Relaxed crystal structures

SrBi2F8 (C2/m), relaxed in r2SCAN:
{"group": "C2/m", "cell": {"a": 7.117, "b": 10.53, "c": 4.311, "beta": 102.78}, "sites": [["Sr", "2a", 0, 0, 0], ["Bi", "4h", 0, 0.3212, 0.5], ["F", "4g", 0, 0.2397, 0], ["F", "4i", 0.3651, 0, 0.1876], ["F", "8j", 0.1852, 0.1341, 0.5736]]}

SrTaF7 (Cmcm), relaxed in r2SCAN:
{"group": "Cmcm", "cell": {"a": 7.192, "b": 11.114, "c": 8.811}, "sites": [["Ta", "4c", 0, 0.2998, 0.25], ["Sr", "4c", 0, 0.6942, 0.25], ["F", "4c", 0, 0.4775, 0.25], ["F", "8g", 0.2623, 0.3543, 0.25], ["F", "8g", 0.1614, 0.1567, 0.25], ["F", "8f", 0, 0.3008, 0.031]]}

BiZrF7 (Cmcm), relaxed in r2SCAN:
{"group": "Cmcm", "cell": {"a": 7.002, "b": 11.063, "c": 8.713}, "sites": [["Zr", "4c", 0, 0.2967, 0.25], ["Bi", "4c", 0, 0.6925, 0.25], ["F", "4c", 0, 0.4834, 0.25], ["F", "8g", 0.288, 0.3513, 0.25], ["F", "8g", 0.175, 0.1459, 0.25], ["F", "8f", 0, 0.2986, 0.0154]]}

CaBiF7 (Cmcm), relaxed in r2SCAN:
{"group": "Cmcm", "cell": {"a": 6.949, "b": 10.96, "c": 8.644}, "sites": [["Bi", "4c", 0, 0.2996, 0.25], ["Ca", "4c", 0, 0.6934, 0.25], ["F", "4c", 0, 0.4876, 0.25], ["F", "8g", 0.2844, 0.3554, 0.25], ["F", "8g", 0.1758, 0.1476, 0.25], ["F", "8f", 0, 0.3011, 0.0149]]}

SrTiF6 (R-3), relaxed in r2SCAN:
{"group": "R-3", "cell": {"a": 5.955, "c": 14.858}, "sites": [["Sr", "3a", 0, 0, 0], ["Ti", "3b", 0, 0, 0.5], ["F", "18f", 0.2437, 0.3774, 0.094]]}

SrTiF6 (R-3), relaxed in r2SCAN:
{"group": "R-3", "cell": {"a": 5.852, "c": 14.866}, "sites": [["Sr", "3a", 0, 0, 0], ["Ti", "3b", 0, 0, 0.5], ["F", "18f", 0.2677, 0.3791, 0.094]]}

SrPbF6 (P42/mcm), relaxed in r2SCAN:
{"group": "P4_2/mcm", "cell": {"a": 5.313, "c": 8.793}, "sites": [["Pb", "2a", 0, 0, 0], ["Sr", "2d", 0.5, 0.5, 0.25], ["F", "4i", 0.2819, 0.2819, 0], ["F", "8o", 0.2031, 0.2031, 0.6572]]}
